Relaxed point defects in Ti3SiN (Cmcm)

Each is one defect in a periodic cell, named by the atoms that it adds and removes. Nearby atoms may have rearranged, and its site needn't be the most stable one. Unless it was free, the lattice is the bulk crystal's, which may come from another functional.

One interstitial Be atom (BeN16Si16Ti48), relaxed in r2SCAN with the lattice free:
81
Lattice="-6.2978 -0.0347 -8.0472 -6.2978 0.0347 8.0472 6.2978 10.3628 0.0444" pbc="T T T"
Ti -6.315 0.491 -6.069
Si -4.723 2.487 -6.03
Ti -1.562 5.707 -6.027
Si -3.168 7.694 -6.016
Ti -6.468 3.827 -4.536
Ti -2.978 3.827 -4.536
Ti -1.59 8.976 -4.389
Ti 1.575 8.966 -4.393
N -4.723 5.027 -3.954
N -1.535 5.18 -3.999
N -0.036 10.311 -4.013
Ti -4.723 1.175 -3.699
Ti -7.897 1.313 -3.658
Ti -3.14 6.502 -3.622
Ti 0.006 6.516 -3.606
Be -4.723 3.366 -3.358
Si 0.006 2.624 -2.027
Si -6.298 2.671 -2.04
Si -3.148 2.671 -2.04
Ti -7.892 4.663 -1.985
Ti -1.554 4.663 -1.985
Si -4.723 7.769 -1.979
Si -1.575 7.789 -1.991
Si 1.575 7.792 -1.981
Ti -3.154 9.806 -1.983
Ti -0.006 9.801 -1.993
Ti 3.156 9.801 -1.993
Ti -4.723 4.887 -1.85
Ti -11.021 1.336 -0.411
Ti -7.857 1.339 -0.428
Ti -4.723 1.341 -0.416
Ti -1.589 1.339 -0.428
Ti 0.008 6.515 -0.364
Ti 3.142 6.515 -0.364
Ti -6.33 6.566 -0.329
Ti -3.115 6.566 -0.329
N -7.874 5.183 0.03
N -1.572 5.183 0.03
N 1.575 5.168 0.041
N -3.139 10.361 0.016
N 0.007 10.355 0.005
N 3.143 10.355 0.005
N -4.723 5.236 0.12
Ti -9.438 3.819 0.414
Ti -0.007 3.819 0.414
Ti -6.28 3.857 0.387
Ti -3.165 3.857 0.387
Ti -4.723 9.026 0.421
Ti -1.567 9.01 0.405
Ti 1.575 9.007 0.397
Ti 4.717 9.01 0.405
Ti -9.428 0.526 1.979
Ti -6.275 0.485 1.982
Ti -3.171 0.485 1.982
Si -7.797 2.508 1.974
Si -4.723 2.532 2.001
Si -1.649 2.508 1.974
Ti -1.586 5.741 2.02
Si 0.02 7.729 2.031
Si -6.305 7.764 2.041
Si -3.141 7.764 2.041
Ti 1.575 5.669 2.052
Ti -4.723 5.763 2.056
Ti -6.263 3.855 3.627
Ti -3.182 3.855 3.627
Ti -1.558 9.011 3.658
Ti 1.575 9.001 3.676
N -1.613 5.215 4.048
N -3.112 10.346 4.034
N -4.723 5.205 4.061
N 0.009 10.362 4.05
N 3.141 10.362 4.05
Ti -7.846 1.348 4.389
Ti -4.723 1.352 4.397
Ti -0.008 6.536 4.425
Ti -3.154 6.551 4.441
Si -3.154 2.659 6.021
Ti -4.723 4.683 6.071
Si -1.573 7.824 6.056
Ti 0.006 9.841 6.065
N -0.009 10.395 8.063
